Relaxed structures from a DFT study of these cases:
- bis(cyclopentadienyl)dihydridomolybdenum adsorbed on β-Si3N4(0001) with 6.0 OH and 6.0 NH per nm²
- the reaction O-H* + MoCp2H2 → O-MoH2(C5H5)* + CpH (MoCp2H2 = bis(cyclopentadienyl)dihydridomolybdenum) on β-Si3N4(0001) with 6.0 OH and 6.0 NH per nm²
- the reaction O-H* + MoCp2H2 → O-MoH(C5H5)2* + H2 (MoCp2H2 = bis(cyclopentadienyl)dihydridomolybdenum) on β-Si3N4(0001) with 6.0 OH and 6.0 NH per nm²

They can include metastable forms and reference structures, such as a clean host or a free molecule. Learned potentials proposed many of the starting structures, and made any amorphous part.

A slab (C10H48MoN60O9Si45), relaxed in r2SCAN+rVV10 with the first 60 atoms held:
173
Lattice="13.1581 0 0 -6.5791 11.3953 0 0 0 30" pbc="T T F"
H 10.907 0.976 6
H 6.859 1.361 6
H 1.971 1.461 6
H 4.328 4.775 6
H 0.28 5.159 6
H 8.55 5.26 6
H -2.251 8.573 6
H 6.859 8.958 6
H 1.971 9.058 6
H 4.546 1.866 6.36
H -0.657 2.727 6.36
H 9.268 3.005 6.359
H -2.033 5.664 6.36
H 5.922 6.525 6.36
H 2.69 6.803 6.359
H 4.546 9.463 6.36
H -0.657 10.323 6.36
H -3.89 10.602 6.359
N 8.772 0 7.197
Si 10.487 0.212 7.197
Si 7.731 1.378 7.197
Si 1.52 2.207 7.197
N -0.203 2.392 7.197
N 4.609 2.426 7.197
N 8.752 2.779 7.197
N 2.193 3.798 7.197
Si 3.908 4.011 7.197
Si 1.152 5.177 7.197
Si 8.099 6.006 7.197
N -1.97 6.225 7.197
N 6.376 6.19 7.197
N 2.173 6.577 7.197
N -4.386 7.597 7.197
Si -2.672 7.809 7.197
Si 7.731 8.975 7.197
Si 1.52 9.804 7.197
N -0.203 9.989 7.197
N 4.609 10.023 7.197
N -4.406 10.375 7.197
N 4.386 0 8.649
N 10.985 1.02 8.649
N 1.97 1.372 8.649
N 6.782 1.406 8.649
Si 5.059 1.591 8.649
Si -1.152 2.42 8.649
Si 9.251 3.586 8.649
N -2.193 3.798 8.649
N 4.406 4.818 8.649
N 0.203 5.205 8.649
N 8.549 5.171 8.649
Si -1.52 5.39 8.649
Si 5.427 6.218 8.649
Si 2.672 7.384 8.649
N 4.386 7.597 8.649
N -2.173 8.617 8.649
N 1.97 8.969 8.649
N 6.782 9.003 8.649
Si 5.059 9.188 8.649
Si -1.152 10.017 8.649
Si -3.908 11.183 8.649
N 8.772 0.004 10.117
Si 10.492 0.199 10.098
Si 7.737 1.391 10.102
Si 1.507 2.212 10.098
N -0.22 2.398 10.1
N 4.614 2.406 10.102
N 8.764 2.792 10.099
N 2.194 3.801 10.118
Si 3.915 3.994 10.097
Si 1.161 5.191 10.097
Si 8.084 6.006 10.098
N -1.967 6.209 10.099
N 6.358 6.191 10.099
N 2.186 6.591 10.099
N 8.769 7.595 10.121
Si -2.67 7.798 10.103
Si 7.738 8.986 10.096
Si 1.509 9.808 10.097
N -0.22 9.991 10.103
N 4.616 10.007 10.098
N -4.401 10.39 10.098
N 11 0.992 11.549
N 4.416 4.791 11.548
N 0.218 5.228 11.548
N 1.987 8.99 11.538
N 6.793 9.01 11.541
N 1.946 1.384 11.553
N 6.797 1.424 11.555
Si 5.077 1.577 11.567
Si -1.164 2.404 11.562
Si 9.244 3.598 11.564
N 8.523 5.172 11.551
Si -1.504 5.387 11.561
Si 5.415 6.199 11.561
Si 2.668 7.409 11.558
N -2.188 8.596 11.559
Si 5.074 9.18 11.558
Si -1.166 9.995 11.57
Si -3.921 11.202 11.561
N -2.192 3.798 11.663
N 4.389 7.591 11.662
N -2.202 11.39 11.661
N -0.143 9.974 12.924
N -4.442 10.336 12.948
Si 10.471 0.221 13.016
Si 7.722 1.346 13.03
Si 1.535 2.22 13.016
N -0.169 2.416 12.976
N 4.565 2.445 12.967
N 8.76 2.724 12.964
Si 3.888 4.02 13.013
Si 1.151 5.165 13.012
Si 8.113 6.011 13.015
N -2.022 6.241 12.965
N 6.409 6.211 12.971
N 2.177 6.539 12.964
Si -2.688 7.823 13.03
Si 7.719 8.954 13.009
Si 1.536 9.813 13.009
N 4.57 10.037 12.971
N 2.19 3.804 13.14
N 2.199 11.392 13.147
N 8.763 7.595 13.168
H 4.121 1.825 13.642
H 9.529 2.631 13.627
H -0.471 3.139 13.629
H -2.483 5.614 13.623
H 2.945 6.452 13.629
H 6.106 6.938 13.62
H 4.08 9.416 13.615
H -3.772 10.388 13.71
H -0.645 9.98 13.805
H 11.852 1.409 14.22
H 8.452 4.227 14.238
H 5.264 5.201 14.229
H -0.558 5.78 14.217
H 1.838 8.039 14.244
H 5.979 9.54 14.183
O 10.941 1.085 14.32
H 6.061 2.017 14.278
O 4.35 4.884 14.32
O 0.166 5.138 14.315
O 8.63 5.179 14.325
O -2.118 8.64 14.319
O 6.712 8.907 14.298
O 2.046 8.984 14.325
O 2.07 1.45 14.356
O 6.782 1.375 14.357
H 1.753 0.555 14.528
H 4.487 0.12 15.085
H -2.718 8.889 15.062
H -3.887 9.84 15.614
H 8.153 7.642 15.906
C 4.445 0.035 16.159
H -0.694 9.769 16.55
H 3.009 1.634 16.713
C 8.367 8.014 16.894
C -1.413 10.479 16.928
H -4.926 11.02 16.889
C 3.667 0.84 17.025
H -2.811 7.099 17.341
H 6.59 9.274 17.314
Mo -3.628 10.023 17.275
C -3.617 7.75 17.641
C 7.54 8.887 17.641
C -1.755 10.714 18.297
C 3.888 0.403 18.358
C -3.734 8.458 18.879
C -4.976 9.172 18.882
H -1.346 10.187 19.144
H 3.464 0.842 19.246
H -3.02 8.433 19.686
H -5.383 9.759 19.689

A slab (C10H48MoN60O9Si45), relaxed in r2SCAN+rVV10 with the first 60 atoms held:
173
Lattice="13.1581 0 0 -6.5791 11.3953 0 0 0 30" pbc="T T F"
H 10.907 0.976 6
H 6.859 1.361 6
H 1.971 1.461 6
H 4.328 4.775 6
H 0.28 5.159 6
H 8.55 5.26 6
H -2.251 8.573 6
H 6.859 8.958 6
H 1.971 9.058 6
H 4.546 1.866 6.36
H -0.657 2.727 6.36
H 9.268 3.005 6.359
H -2.033 5.664 6.36
H 5.922 6.525 6.36
H 2.69 6.803 6.359
H 4.546 9.463 6.36
H -0.657 10.323 6.36
H -3.89 10.602 6.359
N 8.772 0 7.197
Si 10.487 0.212 7.197
Si 7.731 1.378 7.197
Si 1.52 2.207 7.197
N -0.203 2.392 7.197
N 4.609 2.426 7.197
N 8.752 2.779 7.197
N 2.193 3.798 7.197
Si 3.908 4.011 7.197
Si 1.152 5.177 7.197
Si 8.099 6.006 7.197
N -1.97 6.225 7.197
N 6.376 6.19 7.197
N 2.173 6.577 7.197
N -4.386 7.597 7.197
Si -2.672 7.809 7.197
Si 7.731 8.975 7.197
Si 1.52 9.804 7.197
N -0.203 9.989 7.197
N 4.609 10.023 7.197
N -4.406 10.375 7.197
N 4.386 0 8.649
N 10.985 1.02 8.649
N 1.97 1.372 8.649
N 6.782 1.406 8.649
Si 5.059 1.591 8.649
Si -1.152 2.42 8.649
Si 9.251 3.586 8.649
N -2.193 3.798 8.649
N 4.406 4.818 8.649
N 0.203 5.205 8.649
N 8.549 5.171 8.649
Si -1.52 5.39 8.649
Si 5.427 6.218 8.649
Si 2.672 7.384 8.649
N 4.386 7.597 8.649
N -2.173 8.617 8.649
N 1.97 8.969 8.649
N 6.782 9.003 8.649
Si 5.059 9.188 8.649
Si -1.152 10.017 8.649
Si -3.908 11.183 8.649
N 8.773 0 10.122
Si 10.494 0.198 10.099
Si 7.741 1.391 10.097
Si 1.51 2.213 10.098
N -0.218 2.397 10.102
N 4.616 2.413 10.097
N 8.77 2.789 10.099
N 2.193 3.804 10.117
Si 3.913 3.999 10.097
Si 1.159 5.192 10.098
Si 8.085 6.006 10.099
N -1.966 6.207 10.1
N 6.358 6.191 10.099
N 2.183 6.593 10.101
N -4.383 7.594 10.118
Si -2.664 7.797 10.102
Si 7.738 8.98 10.096
Si 1.501 9.807 10.099
N -0.224 9.995 10.103
N 4.612 10.005 10.099
N -4.399 10.386 10.099
N 1.962 1.394 11.548
N 6.801 1.431 11.549
N 4.415 4.796 11.548
N 0.218 5.231 11.549
N 8.521 5.167 11.549
N 6.787 8.974 11.535
N 11.003 0.992 11.552
Si 5.078 1.588 11.558
Si -1.157 2.403 11.567
Si 9.25 3.601 11.562
Si -1.504 5.391 11.565
Si 5.415 6.205 11.562
Si 2.659 7.406 11.564
N -2.167 8.594 11.556
N 1.939 8.976 11.552
Si 5.077 9.175 11.557
Si -1.174 10.007 11.569
Si -3.925 11.2 11.565
N 4.381 0.007 11.658
N -2.187 3.797 11.668
N 4.379 7.592 11.664
N -4.456 10.318 12.917
Si 10.475 0.216 13.017
Si 7.734 1.358 13.014
Si 1.551 2.221 13.011
N -0.158 2.418 12.984
N 4.573 2.448 12.968
N 8.767 2.729 12.969
Si 3.892 4.025 13.013
Si 1.149 5.168 13.014
Si 8.114 6.006 13.017
N -2.02 6.249 12.966
N 6.407 6.207 12.973
N 2.172 6.543 12.976
Si -2.699 7.835 13.031
Si 7.724 8.944 13.004
Si 1.531 9.817 13.019
N -0.171 10.021 12.972
N 4.568 10.032 12.968
N 2.192 3.814 13.141
N 8.765 7.585 13.15
N 8.776 0 13.151
H 4.073 1.819 13.597
H 9.541 2.63 13.625
H -0.453 3.163 13.617
H -2.487 5.627 13.626
H 2.946 6.446 13.633
H 6.112 6.932 13.628
H 4.089 9.411 13.621
H -0.483 10.722 13.644
H -4.144 10.715 13.795
O 2.149 1.32 14.222
H 11.862 1.414 14.188
H 6.002 1.951 14.194
H 8.452 4.217 14.228
H 5.27 5.204 14.228
H -0.574 5.753 14.225
H 1.865 8.037 14.244
H 5.998 9.529 14.205
O 10.953 1.087 14.313
O 6.747 1.336 14.314
O 4.358 4.879 14.325
O 0.159 5.121 14.315
O 8.63 5.168 14.321
O 6.743 8.913 14.314
H -1.302 8.966 14.274
O 2.055 8.986 14.323
O -2.215 8.649 14.358
H 2.111 1.566 15.183
H -2.515 11.279 15.375
H -6.122 11.121 15.601
H 4.589 2.405 16.224
C 4.123 0.222 16.397
C 0.496 0.013 16.639
H -0.299 2.102 16.641
H 2.164 2.283 16.646
C 4.441 1.535 16.845
C 0.068 1.252 17.194
Mo 2.333 0.917 17.641
H -5.327 9.564 17.646
H -2.791 9.739 17.555
C -2.59 10.798 17.561
C -5.67 10.583 17.731
C 4.503 1.529 18.258
C 0.215 1.196 18.6
C 4.217 0.215 18.718
H 2.311 2.237 18.674
H 4.713 2.383 18.88
C -5.836 11.321 18.947
H -0.015 1.992 19.288
H -2.36 11.286 19.745
H -5.637 10.971 19.947

A slab (C10H48MoN60O9Si45), relaxed in r2SCAN+rVV10 with the first 60 atoms held:
173
Lattice="13.1581 0 0 -6.5791 11.3953 0 0 0 30" pbc="T T F"
H 10.907 0.976 6
H 6.859 1.361 6
H 1.971 1.461 6
H 4.328 4.775 6
H 0.28 5.159 6
H 8.55 5.26 6
H -2.251 8.573 6
H 6.859 8.958 6
H 1.971 9.058 6
H 4.546 1.866 6.36
H -0.657 2.727 6.36
H 9.268 3.005 6.359
H -2.033 5.664 6.36
H 5.922 6.525 6.36
H 2.69 6.803 6.359
H 4.546 9.463 6.36
H -0.657 10.323 6.36
H -3.89 10.602 6.359
N 8.772 0 7.197
Si 10.487 0.212 7.197
Si 7.731 1.378 7.197
Si 1.52 2.207 7.197
N -0.203 2.392 7.197
N 4.609 2.426 7.197
N 8.752 2.779 7.197
N 2.193 3.798 7.197
Si 3.908 4.011 7.197
Si 1.152 5.177 7.197
Si 8.099 6.006 7.197
N -1.97 6.225 7.197
N 6.376 6.19 7.197
N 2.173 6.577 7.197
N -4.386 7.597 7.197
Si -2.672 7.809 7.197
Si 7.731 8.975 7.197
Si 1.52 9.804 7.197
N -0.203 9.989 7.197
N 4.609 10.023 7.197
N -4.406 10.375 7.197
N 4.386 0 8.649
N 10.985 1.02 8.649
N 1.97 1.372 8.649
N 6.782 1.406 8.649
Si 5.059 1.591 8.649
Si -1.152 2.42 8.649
Si 9.251 3.586 8.649
N -2.193 3.798 8.649
N 4.406 4.818 8.649
N 0.203 5.205 8.649
N 8.549 5.171 8.649
Si -1.52 5.39 8.649
Si 5.427 6.218 8.649
Si 2.672 7.384 8.649
N 4.386 7.597 8.649
N -2.173 8.617 8.649
N 1.97 8.969 8.649
N 6.782 9.003 8.649
Si 5.059 9.188 8.649
Si -1.152 10.017 8.649
Si -3.908 11.183 8.649
N 8.772 0 10.12
Si 10.493 0.198 10.098
Si 7.74 1.39 10.098
Si 1.509 2.211 10.101
N -0.219 2.396 10.1
N 4.617 2.413 10.098
N 8.767 2.789 10.099
N 2.193 3.802 10.12
Si 3.913 3.998 10.096
Si 1.159 5.191 10.098
Si 8.085 6.007 10.098
N -1.965 6.207 10.099
N 6.359 6.192 10.098
N 2.183 6.592 10.1
N -4.383 7.594 10.117
Si -2.664 7.797 10.102
Si 7.739 8.982 10.097
Si 1.501 9.807 10.098
N -0.224 9.995 10.103
N 4.614 10.006 10.099
N -4.397 10.388 10.101
N 10.997 0.995 11.55
N 4.412 4.8 11.543
N 8.517 5.168 11.55
N 1.941 8.975 11.549
N 6.791 8.977 11.538
N 1.96 1.393 11.555
N 6.802 1.429 11.552
Si 5.079 1.591 11.562
Si -1.16 2.405 11.564
Si 9.247 3.603 11.561
N 0.218 5.228 11.551
Si -1.504 5.388 11.564
Si 5.413 6.209 11.557
Si 2.66 7.406 11.562
N -2.166 8.594 11.555
Si 5.081 9.179 11.559
Si -1.173 10.007 11.568
Si -3.92 11.203 11.567
N 4.385 0.009 11.66
N -2.191 3.797 11.663
N 4.379 7.596 11.662
N -4.444 10.322 12.919
Si 10.475 0.219 13.015
Si 7.734 1.361 13.016
Si 1.544 2.215 13.023
N -0.161 2.425 12.971
N 4.581 2.463 12.961
N 8.762 2.734 12.972
Si 3.892 4.029 13.009
Si 1.148 5.164 13.018
Si 8.113 6.01 13.017
N -2.021 6.245 12.964
N 6.406 6.218 12.971
N 2.173 6.54 12.972
Si -2.697 7.832 13.029
Si 7.73 8.953 13.008
Si 1.536 9.817 13.015
N -0.166 10.017 12.968
N 4.572 10.039 12.965
N 8.776 0.001 13.148
N 8.765 7.588 13.147
N 2.194 3.808 13.163
H 9.54 2.632 13.625
H -0.471 3.142 13.626
H -2.486 5.624 13.626
H 2.953 6.44 13.622
H 6.117 6.957 13.614
H 4.116 9.417 13.632
H -0.481 10.709 13.645
H 4.167 1.844 13.656
H -4.154 10.733 13.799
H 11.86 1.389 14.232
H 8.451 4.214 14.209
H 5.279 5.255 14.156
H -0.571 5.763 14.228
H 1.871 8.033 14.23
O 10.94 1.086 14.318
O 2.048 1.303 14.273
O 6.776 1.319 14.34
H 6.07 1.983 14.345
O 4.369 4.927 14.29
O 0.165 5.134 14.323
O 8.618 5.166 14.321
H -1.296 8.941 14.292
O 6.76 8.928 14.325
O 2.056 8.983 14.32
H 6.048 9.584 14.251
O -2.211 8.633 14.359
H 2.316 1.704 15.128
H -2.128 11.35 15.055
H 3.973 2.261 15.845
C -2.195 11.311 16.13
H 3.677 4.599 16.397
H -4.292 10.638 16.432
H 6.431 0.52 16.77
H 2.157 1.656 16.928
C -3.345 10.93 16.857
C 5.428 0.238 17.041
C 3.702 4.074 17.338
Mo 3.765 1.747 17.442
H 5.896 3.842 17.697
H 1.549 3.838 17.824
C 4.883 3.638 18.005
C 2.579 3.666 18.093
C -3.047 11.016 18.242
C 4.896 0.046 18.356
H -3.714 10.761 19.049
C 3.031 2.961 19.238
C 4.463 2.953 19.191
H 5.442 0.163 19.277
H 5.113 2.534 19.941
H 2.408 2.546 20.014

A slab (C10H48MoN60O9Si45), relaxed in r2SCAN+rVV10 with the first 60 atoms held:
173
Lattice="13.1581 0 0 -6.5791 11.3953 0 0 0 30" pbc="T T F"
H 10.907 0.976 6
H 6.859 1.361 6
H 1.971 1.461 6
H 4.328 4.775 6
H 0.28 5.159 6
H 8.55 5.26 6
H -2.251 8.573 6
H 6.859 8.958 6
H 1.971 9.058 6
H 4.546 1.866 6.36
H -0.657 2.727 6.36
H 9.268 3.005 6.359
H -2.033 5.664 6.36
H 5.922 6.525 6.36
H 2.69 6.803 6.359
H 4.546 9.463 6.36
H -0.657 10.323 6.36
H -3.89 10.602 6.359
N 8.772 0 7.197
Si 10.487 0.212 7.197
Si 7.731 1.378 7.197
Si 1.52 2.207 7.197
N -0.203 2.392 7.197
N 4.609 2.426 7.197
N 8.752 2.779 7.197
N 2.193 3.798 7.197
Si 3.908 4.011 7.197
Si 1.152 5.177 7.197
Si 8.099 6.006 7.197
N -1.97 6.225 7.197
N 6.376 6.19 7.197
N 2.173 6.577 7.197
N -4.386 7.597 7.197
Si -2.672 7.809 7.197
Si 7.731 8.975 7.197
Si 1.52 9.804 7.197
N -0.203 9.989 7.197
N 4.609 10.023 7.197
N -4.406 10.375 7.197
N 4.386 0 8.649
N 10.985 1.02 8.649
N 1.97 1.372 8.649
N 6.782 1.406 8.649
Si 5.059 1.591 8.649
Si -1.152 2.42 8.649
Si 9.251 3.586 8.649
N -2.193 3.798 8.649
N 4.406 4.818 8.649
N 0.203 5.205 8.649
N 8.549 5.171 8.649
Si -1.52 5.39 8.649
Si 5.427 6.218 8.649
Si 2.672 7.384 8.649
N 4.386 7.597 8.649
N -2.173 8.617 8.649
N 1.97 8.969 8.649
N 6.782 9.003 8.649
Si 5.059 9.188 8.649
Si -1.152 10.017 8.649
Si -3.908 11.183 8.649
N 8.773 0.001 10.116
Si 10.493 0.199 10.099
Si 7.74 1.391 10.097
Si 1.504 2.21 10.098
N -0.221 2.397 10.1
N 4.611 2.408 10.097
N 8.767 2.791 10.1
N 2.193 3.799 10.12
Si 3.913 3.997 10.098
Si 1.161 5.19 10.099
Si 8.083 6.008 10.097
N -1.965 6.206 10.101
N 6.358 6.196 10.1
N 2.186 6.592 10.102
N -4.387 7.597 10.12
Si -2.666 7.794 10.098
Si 7.738 8.988 10.098
Si 1.506 9.807 10.099
N -0.22 9.993 10.099
N 4.614 10.005 10.102
N -4.395 10.388 10.1
N 1.941 1.377 11.55
N 6.797 1.431 11.545
N 4.42 4.79 11.55
N 8.524 5.175 11.547
N -2.164 8.59 11.549
N 10.998 0.993 11.55
Si 5.077 1.584 11.558
Si -1.163 2.404 11.565
Si 9.246 3.604 11.563
N 0.223 5.222 11.552
Si -1.497 5.385 11.566
Si 5.412 6.204 11.562
Si 2.661 7.406 11.57
N 1.944 8.978 11.553
N 6.798 9.026 11.551
Si 5.076 9.185 11.568
Si -1.167 10.001 11.56
Si -3.915 11.203 11.562
N -2.191 3.798 11.664
N 4.385 7.597 11.665
N -2.195 11.393 11.656
Si 10.466 0.221 13.017
Si 7.729 1.364 13.012
Si 1.538 2.218 13.019
N -0.166 2.419 12.971
N 4.56 2.434 12.961
N 8.754 2.74 12.971
Si 3.894 4.014 13.016
Si 1.157 5.161 13.02
Si 8.12 6.016 13.011
N -2.008 6.243 12.971
N 6.415 6.218 12.966
N 2.17 6.536 12.965
Si -2.686 7.818 13.017
Si 7.735 8.958 13.014
Si 1.528 9.82 13.017
N -0.175 10.018 12.968
N 4.567 10.04 12.977
N -4.398 10.332 12.969
N 8.768 0.008 13.125
N -4.385 7.597 13.144
N 2.196 3.799 13.15
H 4.098 1.813 13.625
H 9.523 2.644 13.634
H -0.472 3.13 13.635
H -2.46 5.623 13.641
H 6.122 6.953 13.609
H 4.106 9.424 13.65
H -3.627 10.24 13.631
H -0.479 10.731 13.63
H 2.888 6.531 13.687
H 6.018 1.96 14.24
H 5.3 5.172 14.221
H -1.318 9.002 14.25
H 6.015 9.542 14.238
H 1.868 0.438 14.251
O 10.919 1.092 14.321
O 6.747 1.323 14.315
O 2.061 1.387 14.322
H 11.837 1.399 14.255
H 8.446 4.241 14.256
O 4.39 4.847 14.325
O 0.183 5.113 14.33
O 8.635 5.191 14.322
H -0.532 5.766 14.28
O -2.234 8.688 14.321
O 6.757 8.918 14.321
O 2.053 9.071 14.355
H 1.85 8.139 14.488
H 4.843 7.324 15.126
C 4.187 7.6 15.932
H 2.762 5.853 16.076
H 6.84 6.195 16.133
C 3.084 6.82 16.428
H 4.958 9.634 16.535
C 4.261 8.823 16.679
C 6.578 6.133 17.177
H 5.439 4.198 17.323
C 2.489 7.582 17.474
C 3.2 8.794 17.622
C 5.853 5.069 17.805
Mo 4.699 7.03 18.006
H 7.555 7.966 18.033
H 1.651 7.27 18.075
C 6.966 7.076 18.181
H 2.99 9.559 18.35
H 3.642 6.265 19.068
C 5.814 5.356 19.196
H 4.66 8.06 19.334
C 6.49 6.578 19.426
H 5.329 4.755 19.948
H 6.607 7.059 20.382

A slab (C10H48MoN60O9Si45), relaxed in r2SCAN+rVV10 with the first 60 atoms held:
173
Lattice="13.1581 0 0 -6.5791 11.3953 0 0 0 30" pbc="T T F"
H 10.907 0.976 6
H 6.859 1.361 6
H 1.971 1.461 6
H 4.328 4.775 6
H 0.28 5.159 6
H 8.55 5.26 6
H -2.251 8.573 6
H 6.859 8.958 6
H 1.971 9.058 6
H 4.546 1.866 6.36
H -0.657 2.727 6.36
H 9.268 3.005 6.359
H -2.033 5.664 6.36
H 5.922 6.525 6.36
H 2.69 6.803 6.359
H 4.546 9.463 6.36
H -0.657 10.323 6.36
H -3.89 10.602 6.359
N 8.772 0 7.197
Si 10.487 0.212 7.197
Si 7.731 1.378 7.197
Si 1.52 2.207 7.197
N -0.203 2.392 7.197
N 4.609 2.426 7.197
N 8.752 2.779 7.197
N 2.193 3.798 7.197
Si 3.908 4.011 7.197
Si 1.152 5.177 7.197
Si 8.099 6.006 7.197
N -1.97 6.225 7.197
N 6.376 6.19 7.197
N 2.173 6.577 7.197
N -4.386 7.597 7.197
Si -2.672 7.809 7.197
Si 7.731 8.975 7.197
Si 1.52 9.804 7.197
N -0.203 9.989 7.197
N 4.609 10.023 7.197
N -4.406 10.375 7.197
N 4.386 0 8.649
N 10.985 1.02 8.649
N 1.97 1.372 8.649
N 6.782 1.406 8.649
Si 5.059 1.591 8.649
Si -1.152 2.42 8.649
Si 9.251 3.586 8.649
N -2.193 3.798 8.649
N 4.406 4.818 8.649
N 0.203 5.205 8.649
N 8.549 5.171 8.649
Si -1.52 5.39 8.649
Si 5.427 6.218 8.649
Si 2.672 7.384 8.649
N 4.386 7.597 8.649
N -2.173 8.617 8.649
N 1.97 8.969 8.649
N 6.782 9.003 8.649
Si 5.059 9.188 8.649
Si -1.152 10.017 8.649
Si -3.908 11.183 8.649
Si 10.489 0.202 10.1
Si 7.739 1.39 10.096
Si 1.515 2.215 10.096
N -0.216 2.389 10.101
N 4.619 2.416 10.096
N 8.767 2.788 10.097
N 2.194 3.807 10.115
Si 3.914 4.001 10.097
Si 1.158 5.192 10.1
Si 8.084 6.006 10.098
N -1.966 6.204 10.101
N 6.359 6.195 10.098
N 2.184 6.592 10.1
N -4.384 7.594 10.12
Si -2.664 7.794 10.102
Si 7.738 8.981 10.096
Si 1.499 9.805 10.098
N -0.225 9.992 10.104
N 4.613 10.009 10.102
N -4.399 10.386 10.099
N 2.191 11.394 10.123
N 1.998 1.405 11.536
N 6.798 1.427 11.546
N 4.42 4.799 11.547
N 8.52 5.167 11.549
N 6.787 8.977 11.537
N 10.982 1.002 11.559
Si 5.074 1.588 11.556
Si -1.146 2.399 11.573
Si 9.251 3.601 11.558
N 0.218 5.23 11.552
Si -1.502 5.383 11.569
Si 5.414 6.21 11.56
Si 2.657 7.4 11.566
N -2.169 8.591 11.556
N 1.937 8.972 11.551
Si 5.078 9.179 11.56
Si -1.177 10.003 11.567
Si -3.921 11.203 11.561
N 4.384 0.004 11.655
N -2.187 3.79 11.667
N 4.377 7.598 11.667
N -0.122 2.377 12.939
N -4.459 10.327 12.914
Si 10.463 0.219 13.004
Si 7.726 1.355 13.009
Si 1.566 2.221 13.002
N 4.584 2.45 12.97
N 8.761 2.725 12.962
Si 3.9 4.028 13.013
Si 1.141 5.153 13.024
Si 8.114 6.01 13.015
N -2.022 6.246 12.965
N 6.409 6.219 12.969
N 2.168 6.536 12.975
Si -2.697 7.831 13.031
Si 7.727 8.949 13.005
Si 1.52 9.806 13.015
N -0.179 10.011 12.975
N 4.567 10.039 12.979
N 2.205 3.815 13.14
N 8.765 7.588 13.153
N 2.184 11.384 13.151
H 4.074 1.826 13.598
H 9.538 2.639 13.615
H -2.472 5.622 13.634
H 2.946 6.433 13.627
H 6.113 6.943 13.623
H 4.066 9.409 13.607
H -0.492 10.716 13.642
H -0.581 2.716 13.776
H -4.169 10.746 13.789
O 2.195 1.334 14.217
H 5.996 1.954 14.177
H 8.438 4.213 14.207
H 5.283 5.213 14.215
H 1.878 8.026 14.23
H 5.996 9.533 14.189
O 10.938 1.143 14.285
O 6.743 1.341 14.315
O 4.372 4.887 14.321
O 0.178 5.138 14.34
O 8.618 5.162 14.319
H -0.555 5.768 14.251
O 6.745 8.923 14.316
H -1.301 8.958 14.273
O 2.054 8.979 14.321
O -2.214 8.643 14.359
H 10.649 0.826 15.146
H 2.058 1.547 15.174
H 0.179 0.026 15.278
H -2.823 10.982 15.6
C 0.097 0.228 16.333
H -0.426 2.404 16.394
H 4.451 2.034 16.51
C -2.865 11.324 16.621
H 1.998 2.235 16.682
C -0.258 1.479 16.923
C 4.117 1.2 17.11
H 7.067 9.642 17.285
C 6.83 10.687 17.405
Mo 1.862 0.837 17.63
H -3.566 9.51 17.717
C -3.246 10.539 17.754
C -0.324 1.316 18.328
C 3.985 1.208 18.519
C 6.575 11.366 18.64
H 1.844 2.123 18.706
C -3.085 11.334 18.934
H -0.554 2.091 19.04
H 4.206 2.041 19.165
H 6.592 10.934 19.628
H -3.252 11.022 19.952
